Relaxed structures: amorphous Sn55Ga22In12Si11 oxide

A learned potential made each cell by melting and quenching, and DFT then relaxed it at 0 K.

A cell of the glass, with its volume free (Ga8In4O64Si4Sn19), relaxed in r2SCAN+rVV10:
99
Lattice="10.8144 0 0 0 10.8144 0 0 0 10.8144" pbc="T T T"
Sn 5.459 0.407 0.072
O 8.858 6.354 0.409
O 0.359 7.863 0.415
O 6.774 1.876 0.494
Sn 1.342 6.061 0.633
Si 0.582 1.036 0.678
O 2.959 7.132 0.964
O 9.839 1.049 1.065
O 9.066 9.239 1.149
O 6.383 9.817 1.133
O 1.196 10.367 1.06
Ga 4.34 5.786 1.252
O 5.789 7.182 1.316
In 3.092 9.182 1.292
Sn 3.48 2.619 1.432
O 2.46 4.451 1.466
O 1.47 2.116 1.607
Sn 8.42 2.482 1.575
O 4.076 0.5 1.765
O 5.03 3.84 1.751
O 0.113 5.454 2.139
O 7.724 4.234 2.242
Sn 10.763 9.069 2.161
Ga 7.826 10.17 2.221
Ga 0.818 3.775 2.446
In 8.93 5.993 2.555
O 10.024 2.907 2.876
O 7.826 1.071 3.016
O 1.714 8.799 2.986
O 4.585 5.996 3.147
O 4.345 9.043 3.062
Sn 5.831 7.698 3.321
Sn 6.034 4.549 3.396
O 9.869 7.734 3.456
O 3.55 2.192 3.6
O 9.945 10.347 3.643
O 7.208 6.243 3.726
O 7.392 9.032 3.658
Sn 4.253 0.155 3.788
Ga 10.273 1.38 3.947
O 1.636 3.984 4.158
O 1.189 1.414 4.443
Si 2.304 2.527 4.637
O 6.766 3.23 4.683
O 2.185 6.709 4.763
O 5.749 0.341 4.948
Sn 2.033 8.71 4.946
Sn 9.05 8.888 4.95
Sn 7.399 1.323 5.165
O 2.971 10.401 5.151
O 5.327 7.578 5.321
O 9.285 1.951 5.39
O 4.818 4.704 5.389
Ga 0.959 5.307 5.408
O 10.091 5.865 5.467
O 0.261 9.013 5.936
Sn 3.821 6.37 5.971
O 2.945 2.755 6.102
O 8.235 10.423 6.144
O 8.349 7.83 6.492
Sn 6.226 3.954 6.573
O 7.243 5.646 6.65
O 0.599 3.683 6.709
Ga 6.504 7.392 6.787
O 3.042 8.201 6.776
O 2.358 5.287 6.853
O 6.931 2.18 7.014
Ga 9.064 5.963 6.961
Si 2.15 3.7 7.19
In 10.002 2.307 7.329
O 0.914 0.969 7.396
O 6.011 9.006 7.624
O 4.867 6.345 7.73
Sn 0.589 9.885 7.726
O 3.979 0.548 7.792
O 9.019 4.144 7.999
Sn 4.07 9.432 8.054
Sn 7.773 10.205 8.161
O 8.851 1.096 8.549
O 2.588 3.244 8.63
O 5.933 4.092 8.625
O 9.583 6.665 8.67
O 9.805 9.411 8.702
Sn 2.515 1.283 8.864
O 2.159 9.741 8.917
O 6.331 0.491 9.097
Si 5.35 5.578 9.138
In 7.311 2.423 9.223
O 6.497 6.612 9.587
O 7.63 8.919 9.735
Sn 9.49 4.983 9.799
O 0.883 1.388 9.971
O 0.627 4.926 10.049
Sn 9.373 8.065 10.21
O 4.531 9.293 10.206
O 4.238 5.343 10.259
O 3.882 1.697 10.44
O 8.762 3.337 10.567
Ga 6.157 8.174 10.627

A cell of the glass, with its volume free (Ga8In4O66Si4Sn20), relaxed in r2SCAN+rVV10:
102
Lattice="10.7751 0 0 0 10.7751 0 0 0 10.7751" pbc="T T T"
O 6.289 3.785 0.171
Sn 3.082 6.838 0.341
O 4.02 5.071 0.418
O 5.841 9.513 0.404
Si 5.669 2.292 0.615
O 2.82 8.701 0.818
O 1.65 3.61 0.854
Sn 7.935 5.07 0.944
O 9.927 5.232 0.86
O 6.769 1.261 1.228
Ga 8.771 9.09 1.216
Sn 1.25 10.114 1.157
Sn 10.469 3.102 1.326
O 10.605 8.661 1.306
O 8.51 3.231 1.634
O 3.017 0.206 1.652
O 4.435 2.52 1.688
O 8.183 7.438 1.699
O 0.132 1.067 1.794
Sn 4.488 9.398 1.809
Sn 3.183 4.114 2.008
In 0.16 6.662 1.962
O 5.175 7.489 2.212
O 2.403 6.06 2.274
O 8.525 10.289 2.595
O 7.283 5.309 2.806
Ga 3.54 1.296 3.075
Sn 7.067 0.799 3.232
Sn 6.91 7.247 3.249
O 5.218 10.753 3.167
O 2.336 2.786 3.293
O 10.619 3.741 3.298
O 0.994 9.822 3.277
O 3.305 8.599 3.441
O 6.549 2.81 3.511
O 4.467 4.547 3.53
Sn 10.204 0.394 3.579
In 8.49 3.761 3.795
O 10.276 6.396 3.9
O 8.715 1.678 3.998
In 3.682 6.621 4.002
Si 5.305 3.405 4.339
Si 2.238 9.476 4.274
O 2.985 0.113 4.531
O 4.425 2.076 4.64
O 5.644 6.638 4.725
O 7.64 8.419 4.656
Sn 1.22 3.44 4.853
O 0.387 1.579 5.063
O 2.331 5.529 5.17
O 9.729 10.087 5.176
O 6.69 0.314 5.406
O 8.277 5.329 5.381
Si 9.849 5.938 5.376
O 1.936 8.608 5.562
Sn 4.638 0.339 5.782
O 5.881 3.933 5.759
O 10.672 4.58 5.973
O 5.012 9.137 6.184
Sn 6.387 5.787 6.333
O 9.926 7.158 6.425
Sn 7.212 9.297 6.383
Sn 9.885 0.695 6.538
O 2.495 3.345 6.502
O 8.747 2.517 6.691
Ga 0.655 8.122 6.713
O 3.064 0.673 7.022
O 4.468 6.471 7.104
O 5.25 1.736 7.249
Sn 2.695 5.293 7.166
O 7.168 7.32 7.416
Sn 6.961 2.593 7.579
O 0.343 9.714 7.609
O 8.612 10.187 7.591
O 0.318 1.53 7.848
Ga 3.569 2.391 7.776
O 1.563 6.889 7.816
In 10.165 3.463 8.021
O 6.725 4.584 8.065
Sn 4.557 8.378 8.071
O 6.16 9.617 8.372
Sn 1.834 0.072 8.475
O 3.98 4.173 8.481
O 1.279 4.522 8.63
O 9.497 5.296 8.676
Ga 8.297 6.69 8.777
O 2.994 9.253 8.803
O 7.698 1.592 9.08
Ga 0.313 6.253 9.135
Ga 9.807 9.602 9.09
O 9.752 7.744 9.246
O 2.612 1.805 9.31
Sn 5.384 5.105 9.62
O 4.496 7 9.634
Ga 1.542 3.151 9.864
Sn 6.67 0.071 9.955
O 5.185 1.522 10.058
O 10.504 2.797 10.104
O 0.617 10.39 10.05
O 7.138 6.132 10.183
O 8.498 9.957 10.388
O 1.201 6.559 10.705

A cell of the glass, with its volume free (Ga7In5O64Si4Sn19), relaxed in r2SCAN+rVV10:
99
Lattice="10.7033 0 0 0 10.7033 0 0 0 10.7033" pbc="T T T"
Sn 8.004 6.709 0.029
Sn 1.695 0.183 0.08
O 9.547 8.211 0.247
O 1.465 2.184 0.3
Sn 1.65 5.422 0.313
O 3.219 6.698 0.546
O 7.62 10.371 0.696
O 6.178 5.932 0.836
O 9.489 2.194 0.895
O 0.085 4.325 0.885
O 3.501 0.729 0.994
Sn 6.156 3.848 1.337
In 5.408 10.66 1.345
O 4.99 8.538 1.361
Ga 8.092 1.228 1.482
O 0.875 6.97 1.549
O 6.358 1.842 1.685
O 4.198 3.522 1.761
O 8.67 6.027 1.78
O 0.711 0.443 1.946
Sn 0.411 2.549 2.017
Sn 9.841 7.578 2.294
O 2.292 5.091 2.387
Sn 2.673 7.304 2.396
O 2.363 9.254 2.626
O 7.975 8.412 2.658
Si 3.211 3.908 3.002
O 7.382 3.957 3.051
O 4.426 6.553 3.145
Sn 5.894 7.971 3.092
Si 1.05 10.064 3.116
O 2.148 2.671 3.174
O 8.495 0.914 3.314
O 10.406 9.184 3.28
O 6.058 9.981 3.366
Ga 7.933 9.931 3.711
Ga 8.174 5.508 3.838
O 10.261 2.814 3.86
O 9.886 6.338 3.993
O 2.161 7.019 4.336
O 4.111 4.191 4.387
O 6.929 6.79 4.392
O 1.259 0.148 4.525
Sn 8.231 2.603 4.501
O 6.33 1.865 5.104
O 4.814 8.174 5.07
In 1.241 2.414 5.196
Sn 3.855 6.32 5.203
O 8.367 4.41 5.408
Sn 0.632 6.205 5.37
O 1.714 4.486 5.51
O 7.927 9.522 5.602
O 3.039 1.539 5.793
O 0.326 8.224 5.781
Sn 4.621 2.587 5.87
Ga 1.322 9.866 6.06
O 8.589 1.613 6.248
Sn 6.473 7.924 6.156
O 5.429 6.111 6.534
Ga 6.981 0.578 6.625
O 10.449 10.499 6.849
O 2.596 6.532 6.88
Sn 9.447 8.689 6.934
O 8.122 7.151 6.994
O 10.579 5.578 7.081
O 4.108 4.014 7.234
O 2.674 9.496 7.223
O 0.707 2.518 7.26
O 5.986 9.622 7.256
O 5.379 1.434 7.478
In 8.664 4.986 7.462
In 1.698 4.486 7.751
Si 5.25 5.049 7.799
O 6.674 4.249 7.853
Sn 9.879 1.383 7.954
Sn 4.3 10.417 8.258
Sn 2.174 7.82 8.443
O 0.201 8.308 8.363
O 7.837 0.767 8.478
O 9.185 3.112 8.719
O 8.817 9.189 8.818
In 6.799 2.486 9.058
O 4.793 5.87 9.056
O 2.898 0.9 9.152
O 1.355 6.181 9.22
O 3.902 8.534 9.201
O 9.031 5.567 9.536
Ga 7.285 9.909 9.631
O 10.537 0.129 9.665
O 2.554 4.078 9.722
Si 10.326 9.107 9.727
O 5.571 10.666 9.814
O 6.749 7.991 9.853
O 5.209 3.135 10.154
O 1.28 8.995 10.375
Sn 3.435 2.452 10.514
Ga 9.37 3.84 10.463
Sn 4.944 7.267 10.453
O 7.566 3.652 10.688

A cell of the glass, with its volume free (Ga8In4O66Si4Sn20), relaxed in r2SCAN+rVV10:
102
Lattice="10.8057 0 0 0 10.8057 0 0 0 10.8057" pbc="T T T"
O 1.644 8.785 0.119
O 10.538 0.508 0.177
O 5.426 0.49 0.413
O 3.751 6.724 0.421
O 4.047 3.79 0.465
Ga 10.568 9.485 0.692
Sn 1.588 6.917 0.982
O 10.486 2.857 1.232
Sn 5.748 6.874 1.287
O 10.378 7.717 1.34
O 7.121 8.411 1.262
Sn 7.169 10.496 1.31
Sn 1.035 1.417 1.395
O 8.078 1.669 1.697
O 6.054 4.948 1.684
O 3.565 10.077 1.704
In 9.92 4.843 1.762
Si 4.771 3.967 1.883
O 1.084 5.311 2.12
O 9.061 9.902 2.111
O 0.927 10.171 2.339
Ga 4.38 0.879 2.442
O 5.351 2.511 2.395
Ga 8.842 8.035 2.491
O 2.56 1.751 2.589
O 8.466 6.214 2.587
O 2.321 7.426 2.794
O 5.953 10.557 2.926
O 3.747 4.496 3.029
Ga 2.497 9.264 3.022
O 5.206 7.23 3.148
Si 8.689 2.111 3.189
O 8.92 3.746 3.323
O 10.181 1.447 3.367
Sn 2.32 5.54 3.794
Sn 10.399 10.364 3.94
O 10.321 8.319 4.049
O 7.599 8.422 4.015
Sn 5.485 8.948 4.044
O 7.585 1.662 4.236
Sn 7.899 5.309 4.244
Ga 5.937 2.403 4.326
O 6.211 4.29 4.317
O 3.616 9.359 4.434
O 4.373 1.345 4.473
O 1.314 3.858 4.52
In 2.322 2.002 4.629
O 1.281 0.091 4.931
O 9.696 5.587 5.239
O 8.94 10.408 5.281
O 1.527 6.517 5.368
Si 7.967 9.158 5.434
Ga 10.714 4.07 5.706
O 3.643 5.189 5.78
O 6.939 6.175 5.785
Sn 10.568 7.434 5.835
O 6.384 9.417 5.9
O 9.693 2.658 6.133
O 5.78 2.785 6.243
Sn 5.529 4.755 6.252
O 8.732 8.147 6.496
O 2.476 1.791 6.712
In 4.541 1.356 6.93
O 0.726 8.926 6.854
O 3.797 10.193 6.92
Sn 1.748 10.684 6.942
Sn 2.232 5.711 7.152
O 0.83 4.264 7.34
Si 9.696 1.777 7.474
O 8.324 0.906 7.629
O 5.278 7.335 7.59
O 10.804 0.622 7.666
O 0.157 6.637 7.682
In 7.428 6.866 7.729
Sn 5.335 9.32 7.881
O 6.079 4.973 8.152
O 2.737 7.344 8.228
O 5.947 0.359 8.253
O 8.666 5.387 8.452
O 7.257 8.787 8.588
O 3.381 4.89 8.66
Sn 8.692 10.123 8.691
O 9.717 2.749 8.837
Sn 0.974 8.207 8.83
O 4.365 2.194 8.912
O 1.997 10.042 8.867
Sn 10.522 4.811 9.088
Sn 4.404 6.581 9.282
Ga 7.306 4.669 9.638
O 10.032 8.984 9.597
Ga 5.916 1.497 9.726
O 4.555 8.875 9.732
Sn 2.937 3.179 9.794
O 7.153 2.844 10.04
O 0.767 6.404 10.032
O 1.11 3.709 10.068
O 6.291 6.31 10.191
O 8.007 0.297 10.32
Sn 3.224 10.162 10.505
O 2.499 1.273 10.742
Sn 9.047 2.173 10.721
O 9.04 4.484 10.728

A cell of the glass, with its volume free (Ga8In4O66Si4Sn20), relaxed in r2SCAN+rVV10:
102
Lattice="10.8826 0 0 0 10.8826 0 0 0 10.8826" pbc="T T T"
O 1.974 5.471 0
Si 8.758 7.316 0.143
O 4.064 0.223 0.194
O 4.841 8.305 0.165
O 6.629 0.243 0.591
Ga 5.576 4.643 0.758
Sn 0.525 9.08 0.83
Si 10.172 1.169 0.88
O 8.799 2.035 0.919
O 7.662 8.32 0.878
O 9.745 10.479 0.917
O 2.87 2.34 1.019
O 5.757 2.734 0.999
O 9.146 6.124 1.176
O 2.309 7.928 1.232
Sn 2.251 4.205 1.411
O 1.735 10.582 1.426
O 6.385 6.027 1.749
Sn 4.7 1.296 1.835
Ga 5.794 7.811 1.757
O 4.101 4.631 2.081
In 7.804 10.138 2.051
O 10.86 1.421 2.385
O 10.758 8.178 2.432
O 0.57 4.013 2.504
Si 2.619 7.613 2.839
Sn 8.126 5.809 2.892
O 6.057 9.228 2.922
O 8.12 3.784 2.991
O 4.221 7.198 3.014
In 1.594 0.269 3.34
O 6.098 0.873 3.29
Sn 9.86 2.868 3.284
O 1.906 6.232 3.273
O 3.439 1.19 3.514
O 8.359 7.647 3.567
Si 9.778 8.387 3.668
O 2.21 8.931 3.689
O 9.221 9.932 3.695
Sn 4.5 5.267 4.019
O 8.772 1.463 4.202
O 9.825 5.595 4.231
O 6.565 5.71 4.332
In 6.983 2.51 4.352
O 5.161 3.36 4.409
Sn 0.941 4.838 4.357
O 2.79 4.048 4.462
In 5.531 10.187 4.769
Ga 3.689 2.405 4.99
O 0.579 10.652 4.984
O 10.721 3.199 5.054
O 10.607 8.12 5.083
Sn 9.468 0.032 5.508
Ga 1.536 9.034 5.5
O 3.589 9.846 5.725
O 7.437 10.437 5.875
O 4.576 5.774 6.007
Ga 6.379 6.469 6.024
Sn 9.814 6.462 6.107
O 4.931 1.13 6.208
O 0.762 5.541 6.164
O 2.401 1.949 6.279
O 8.049 7.334 6.347
O 2.466 7.595 6.322
O 5.742 8.328 6.308
O 7.518 2.621 6.376
O 10.033 1.106 7.019
Sn 9.551 2.962 7.073
O 8.984 4.91 7.11
Ga 4.034 8.362 7.088
Sn 3.133 0.279 7.231
Sn 7.532 9.02 7.3
O 1.479 9.858 7.288
Ga 6.138 1.978 7.426
O 9.475 9.536 7.394
Sn 1.717 6.36 7.736
Ga 1.847 2.944 7.808
O 6.492 5.651 7.765
O 10.705 7.163 7.796
O 2.673 4.622 8.005
O 0.227 3.544 8.141
O 5.006 3.164 8.192
Sn 4.643 5.058 8.153
O 3.941 6.976 8.399
O 4.195 9.853 8.395
Sn 0.148 8.991 8.576
O 2.588 1.495 8.804
O 8.428 2.957 8.885
Sn 7.979 4.949 8.904
O 6.398 0.997 9.026
O 6.919 9.05 9.112
O 1.723 7.625 9.336
O 8.296 6.723 9.592
O 1.055 10.059 9.988
Sn 5.527 10.109 9.996
O 4.602 5.405 10.251
Sn 7.253 2.161 10.504
O 7.049 4.217 10.518
Sn 3.302 7.011 10.471
O 10.103 8.177 10.471
Sn 2.117 0.857 10.651
O 0.318 1.725 10.67

A cell of the glass, with its volume free (Ga8In4O64Si4Sn19), relaxed in r2SCAN+rVV10:
99
Lattice="10.7115 0 0 0 10.7115 0 0 0 10.7115" pbc="T T T"
O 10.552 7.705 0.046
O 7.965 9.964 0.038
O 6.092 3.587 0.233
O 2.973 3.526 0.463
O 5.057 9.272 0.573
Sn 6.89 5.403 0.676
Sn 6.446 0.085 1.175
Sn 4.593 2.634 1.203
Sn 1.027 3.256 1.176
In 10.058 5.901 1.216
O 8.168 6.87 1.245
Sn 0.948 8.939 1.168
O 3.378 0.806 1.337
O 5.122 6.342 1.27
Ga 8.332 8.656 1.326
O 8.128 1.419 1.411
O 9.821 3.762 1.763
O 0.898 0.05 1.854
O 1.287 5.085 2.013
O 2.207 7.894 2.244
Ga 8.184 3.042 2.275
O 7.228 4.597 2.44
O 9.837 8.883 2.367
Si 2.204 0.7 2.522
O 5.678 1.479 2.462
O 7.078 9.471 2.49
O 1.765 2.248 2.743
O 4.523 3.827 2.919
Sn 4.749 5.883 3.134
O 10.2 6.401 3.42
O 4.739 7.973 3.76
O 2.659 10.535 3.86
Sn 0.898 5.08 3.972
O 7.768 2.642 4.136
O 3.002 6.052 4.136
Sn 2.779 8.28 4.074
Sn 9.616 8.176 4.245
In 5.542 2.499 4.336
O 7.564 7.376 4.298
In 6.337 9.203 4.372
O 10.29 3.581 4.705
O 0.819 8.783 4.685
O 5.712 5.471 4.819
O 2.015 3.65 4.933
O 5.595 0.454 5.113
O 8.417 9.777 5.097
Si 8.723 3.493 5.18
O 8.262 5.011 5.31
Si 7.119 6.135 5.273
O 10.648 0.835 5.44
O 1.238 5.935 5.788
Sn 1.523 10.306 5.841
Ga 0.776 2.53 5.919
O 4.514 3.221 6.02
Sn 3.231 4.888 5.962
O 2.994 8.866 6.096
O 2.301 1.386 6.244
O 9.557 7.602 6.183
Sn 8.855 0.626 6.389
O 8.814 2.604 6.501
O 6.279 9.234 6.625
Si 5.808 0.087 6.712
O 7.053 6.768 6.783
Ga 10.663 6.34 6.956
Ga 8.004 8.467 7.039
O 3.945 6.305 7.066
O 7.015 0.996 7.296
Sn 3.544 2.177 7.567
O 2.323 3.97 7.626
O 4.562 0.453 7.651
O 0.274 2.246 7.847
O 9.686 5.037 7.773
O 9.047 9.911 7.753
O 1.031 10.022 7.804
O 6.972 4.159 7.858
Sn 2.981 7.784 7.914
O 0.997 7.355 8.149
Sn 7.779 5.796 8.459
O 8.697 7.613 8.653
O 4.448 3.324 8.917
Sn 10.389 8.737 8.905
O 4.365 8.787 8.906
Ga 0.894 0.839 9.016
In 6.511 2.593 9.037
Sn 9.967 3.525 9.118
O 2.681 1.202 9.248
O 8.536 2.067 9.371
Sn 2.887 4.61 9.472
O 3.311 6.526 9.716
O 6.32 6.5 9.755
O 0.837 4.52 10.074
O 10.49 10.374 10.067
O 8.657 4.91 10.202
Sn 3.773 10.419 10.151
O 2.159 9.255 10.302
O 5.407 1.104 10.409
Ga 4.854 7.545 10.395
O 0.118 2.048 10.514
Ga 9.151 0.85 10.667
